Relaxed point defects in Lu2O3 (Ia-3)

Each is one defect in a periodic cell, named by the atoms that it adds and removes. Nearby atoms may have rearranged, and its site needn't be the most stable one. Unless it was free, the lattice is the bulk crystal's, which may come from another functional.

Lu in place of one O atom (Lu33O47, charge -4, atomic moments summing to 0.9 μB), loosely relaxed in r2SCAN:
80
Lattice="0 0 -10.3588 0 10.3588 0 10.3588 0 0" pbc="T T T"
Lu 7.753 7.483 -10.355
Lu 7.713 2.243 -10.323
Lu 10.35 5.23 -10.336
Lu 0.132 0.106 -10.206
Lu 2.469 2.876 -10.201
O 3.867 1.387 -9.512
O 6.595 3.864 -9.362
O 1.475 6.53 -9.378
O 8.923 9.033 -9.317
O 3.789 4.335 -9.057
O 6.171 6.674 -9.051
O 4.178 8.939 -9.063
O 9.186 1.488 -8.972
O 6.509 0.982 -8.892
O 0.892 3.907 -8.939
O 8.978 6.213 -8.887
O 1.399 9.216 -8.839
Lu 5.04 2.699 -8.115
Lu 0.02 7.73 -8.146
Lu 2.854 0.194 -7.89
Lu 7.442 5.149 -7.781
Lu 8.067 10.349 -7.758
Lu 0.294 2.318 -7.728
Lu 2.31 5.056 -7.665
Lu 5.127 7.806 -7.48
O 3.83 6.264 -6.664
O 6.501 9.286 -6.653
O 4.41 1.26 -6.646
O 6.243 3.684 -6.56
O 9.22 8.705 -6.554
O 8.981 4.221 -6.545
O 1.042 6.703 -6.525
O 1.416 0.975 -6.269
O 8.998 1.247 -6.197
O 6.617 6.488 -6.249
O 3.662 8.999 -6.197
O 1.379 3.912 -5.97
Lu 2.983 2.424 -5.405
Lu 5.139 5.133 -5.273
Lu 7.708 2.911 -5.175
Lu 10.271 5.399 -5.231
Lu 2.627 7.432 -5.168
Lu 7.68 8.027 -5.17
Lu 10.342 10.005 -5.213
Lu 5.153 10.277 -5.189
Lu 0.161 2.448 -4.936
O 6.601 1.31 -4.222
O 3.846 3.866 -4.112
O 8.82 6.524 -4.104
O 1.499 8.975 -4.101
O 4.179 6.626 -3.861
O 3.873 1.01 -3.778
O 9.344 3.837 -3.791
O 6.198 8.872 -3.835
O 6.538 4.149 -3.721
O 1.318 6.221 -3.684
O 8.985 9.139 -3.715
Lu 5.187 2.564 -2.916
Lu 0.026 7.765 -2.819
Lu 2.251 0.101 -2.659
Lu 7.598 0.086 -2.664
Lu 2.865 5.061 -2.596
Lu 8.08 5.174 -2.565
Lu 5.168 7.787 -2.282
Lu 10.326 2.564 -2.077
O 6.517 6.239 -1.496
O 3.841 9.376 -1.52
O 6.239 1.458 -1.392
O 4.178 3.679 -1.36
O 8.998 0.959 -1.265
O 1.325 4.212 -1.331
O 9.312 6.679 -1.31
O 1.038 8.931 -1.301
O 1.492 1.363 -1.105
O 3.689 6.528 -1.081
O 6.7 9.031 -1.073
O 8.819 3.875 -0.959
Lu 5.155 5.182 -0.079
Lu 5.234 0.003 -0.04
Lu 2.602 8.103 -0.014
